Relaxed crystal structures

Hg3CdSn4(BO3)8 (R-3), relaxed in r2SCAN+rVV10:
{"group": "R-3", "cell": {"a": 9.761, "c": 15.762}, "sites": [["Cd", "3a", 0, 0, 0], ["Hg", "9e", 0.5, 0, 0], ["Sn", "3b", 0, 0, 0.5], ["Sn", "9d", 0.5, 0, 0.5], ["B", "6c", 0, 0, 0.2409], ["B", "18f", 0.501, 0.0015, 0.2413], ["O", "18f", 0.8681, 0.0162, 0.2423], ["O", "18f", 0.368, 0.0161, 0.242], ["O", "18f", 0.8654, 0.514, 0.244], ["O", "18f", 0.3684, 0.5152, 0.2422]]}

LiZnSnSbO6 (Pnn2), relaxed in r2SCAN+rVV10:
{"group": "Pnn2", "cell": {"a": 5.244, "b": 4.92, "c": 8.61}, "sites": [["Sn", "2a", 0, 0, 0.98], ["Sb", "2b", 0, 0.5, 0.6713], ["Li", "2a", 0, 0, 0.3969], ["Zn", "2b", 0, 0.5, 0.2767], ["O", "4c", 0.336, 0.2031, -0.0059], ["O", "4c", 0.3303, 0.244, 0.322], ["O", "4c", 0.32, 0.2846, 0.6594]]}

LiGaSn2O6 (Pnn2), relaxed in r2SCAN+rVV10:
{"group": "Pnn2", "cell": {"a": 5.241, "b": 4.878, "c": 8.599}, "sites": [["Sn", "2a", 0, 0, 0.98], ["Sn", "2b", 0, 0.5, 0.672], ["Li", "2a", 0, 0, 0.396], ["Ga", "2b", 0, 0.5, 0.2856], ["O", "4c", 0.3371, 0.1979, 0.9793], ["O", "4c", 0.3117, 0.2591, 0.3183], ["O", "4c", 0.3346, 0.2676, 0.6577]]}

LiZnSnSbO6 (R3), relaxed in r2SCAN+rVV10:
{"group": "R3", "cell": {"a": 5.191, "c": 13.8}, "sites": [["Sb", "3a", 0, 0, 0], ["Sn", "3a", 0, 0, 0.4996], ["Zn", "3a", 0, 0, 0.2843], ["Li", "3a", 0, 0, 0.782], ["O", "9b", 0.0374, 0.3455, 0.07], ["O", "9b", 0.6413, 0.9592, 0.5738]]}

LiZnSnSbO6 (R3), relaxed in r2SCAN+rVV10:
{"group": "R3", "cell": {"a": 5.244, "c": 13.998}, "sites": [["Sn", "3a", 0, 0, 0.154], ["Zn", "3a", 0, 0, 0.3656], ["Sb", "3a", 0, 0, 0.8494], ["Li", "3a", 0, 0, 0.636], ["O", "9b", 0.3195, 0.0271, 0.2501], ["O", "9b", 0.6985, 0.9973, 0.757]]}
